Relaxed structures: Fm-3m HoAs(100) on Cmcm ScGe(001)

5 cells of HoAs(100) on 4 of ScGe(001), with [011] along [100]; the film is strained by −1.2% and −1.6% in the plane and +0.6% along its normal. The learned potential PET-MAD placed the film on the substrate, for up to three pairs of terminations. DFT then relaxed up to 6 Å on each side of the interface, with the rest of the substrate held and the rest of the film rigid, and the same atoms of each slab alone.

The interface (20 As, 28 Ge, 20 Ho and 28 Sc atoms), relaxed in r2SCAN+rVV10:
96
Lattice="4.0087 0 0 0 20.1288 0 0 0 36" pbc="T T F"
Ge 0.005 4.429 6.56
Ge 2.01 9.461 6.56
Ge 0.005 14.493 6.56
Ge 2.01 19.526 6.56
Sc 0.004 1.406 6.734
Sc 2.009 6.438 6.734
Sc 0.004 11.47 6.734
Sc 2.009 16.503 6.734
Sc 2.006 3.734 8.514
Sc 0.002 8.766 8.514
Sc 2.006 13.798 8.514
Sc 0.002 18.83 8.514
Ge 2.007 0.945 8.558
Ge 0.002 5.977 8.558
Ge 2.007 11.009 8.558
Ge 0.002 16.042 8.558
Ge 0.001 4.15 10.445
Ge 2.005 9.183 10.445
Ge 0.001 14.215 10.445
Ge 2.005 19.247 10.445
Sc 0.003 1.404 10.456
Sc 2.007 6.436 10.456
Sc 0.003 11.469 10.456
Sc 2.007 16.501 10.456
Ge 2.004 0.902 12.315
Sc 2.004 3.658 12.315
Ge 0 5.935 12.315
Sc 0 8.69 12.315
Ge 2.004 10.967 12.315
Sc 2.004 13.722 12.315
Ge 0 15.999 12.315
Sc 0 18.755 12.315
Ge 0 14.193 14.133
Sc 0 1.363 14.238
Ge 0 4.114 14.23
Sc 2.005 6.379 14.214
Sc 0 11.435 14.192
Sc 2.005 16.476 14.178
Ge 2.005 19.205 14.217
Ge 2.005 9.129 14.261
Sc 2.005 13.699 15.976
Ge 0.001 15.98 16.034
Ge 2.005 0.902 16.112
Ge 0.001 5.936 16.142
Ge 2.005 10.983 16.104
Sc 0 18.717 16.12
Sc 2.005 3.664 16.167
Sc 0 8.709 16.243
Ge 0 14.304 17.817
Sc 0.001 1.206 17.913
Sc 0 11.599 17.975
Sc 2.005 16.23 17.976
Ge 2.005 19.02 18.009
Ge 4.008 4.326 18.133
Sc 2.005 6.333 18.071
Ge 2.005 9.345 18.151
As 2.006 0.414 20.117
As 2.007 12.11 20.369
Ho 0.002 18.333 20.412
As 2.006 7.949 20.573
Ho 0.002 9.97 20.634
As 2.006 16.296 20.633
Ho 0.002 14.223 20.662
As 2.006 4.177 20.792
Ho 0.002 2.326 20.903
Ho 0.002 6.042 20.902
Ho 2.007 12.187 23.447
As 0.003 18.283 23.391
As 0.003 10.172 23.482
As 0.003 14.214 23.508
Ho 2.007 16.255 23.49
Ho 2.007 0.111 23.554
As 0.003 2.116 23.602
Ho 2.007 4.167 23.637
As 0.003 6.171 23.643
Ho 2.007 8.171 23.558
As 2.006 0.125 26.4
Ho 0.003 2.137 26.431
As 2.006 4.151 26.4
Ho 0.003 6.163 26.431
As 2.006 8.176 26.4
Ho 0.003 10.189 26.431
As 2.006 12.202 26.4
Ho 0.003 14.214 26.431
As 2.006 16.228 26.4
Ho 0.003 18.24 26.431
Ho 2.006 0.127 29.242
Ho 2.006 4.153 29.242
Ho 2.006 8.179 29.242
Ho 2.006 12.205 29.242
Ho 2.006 16.23 29.242
As 0.003 2.139 29.394
As 0.003 6.165 29.394
As 0.003 10.191 29.394
As 0.003 14.217 29.394
As 0.003 18.242 29.394

The strained slab of Fm-3m HoAs(100) alone (20 As and 20 Ho atoms), relaxed in r2SCAN+rVV10:
40
Lattice="4.0087 0 0 0 20.1288 0 0 0 22.4" pbc="T T F"
As 2.011 0.128 6.808
As 2.011 4.153 6.808
As 2.011 8.179 6.808
As 2.011 12.205 6.808
As 2.011 16.231 6.808
Ho 0.007 2.141 6.978
Ho 0.007 6.166 6.978
Ho 0.007 10.192 6.978
Ho 0.007 14.218 6.978
Ho 0.007 18.244 6.978
Ho 2.012 0.126 9.748
Ho 2.012 4.152 9.748
Ho 2.012 8.178 9.748
Ho 2.012 12.203 9.748
Ho 2.012 16.229 9.748
As 0.007 2.139 9.79
As 0.007 6.165 9.79
As 0.007 10.191 9.79
As 0.007 14.216 9.79
As 0.007 18.242 9.79
As 2.013 0.124 12.643
As 2.013 4.15 12.643
As 2.013 8.175 12.643
As 2.013 12.201 12.643
As 2.013 16.227 12.643
Ho 0.009 2.136 12.673
Ho 0.009 6.162 12.673
Ho 0.009 10.188 12.673
Ho 0.009 14.213 12.673
Ho 0.009 18.239 12.673
Ho 2.013 0.126 15.484
Ho 2.013 4.152 15.484
Ho 2.013 8.178 15.484
Ho 2.013 12.204 15.484
Ho 2.013 16.23 15.484
As 0.009 2.138 15.636
As 0.009 6.164 15.636
As 0.009 10.19 15.636
As 0.009 14.216 15.636
As 0.009 18.241 15.636
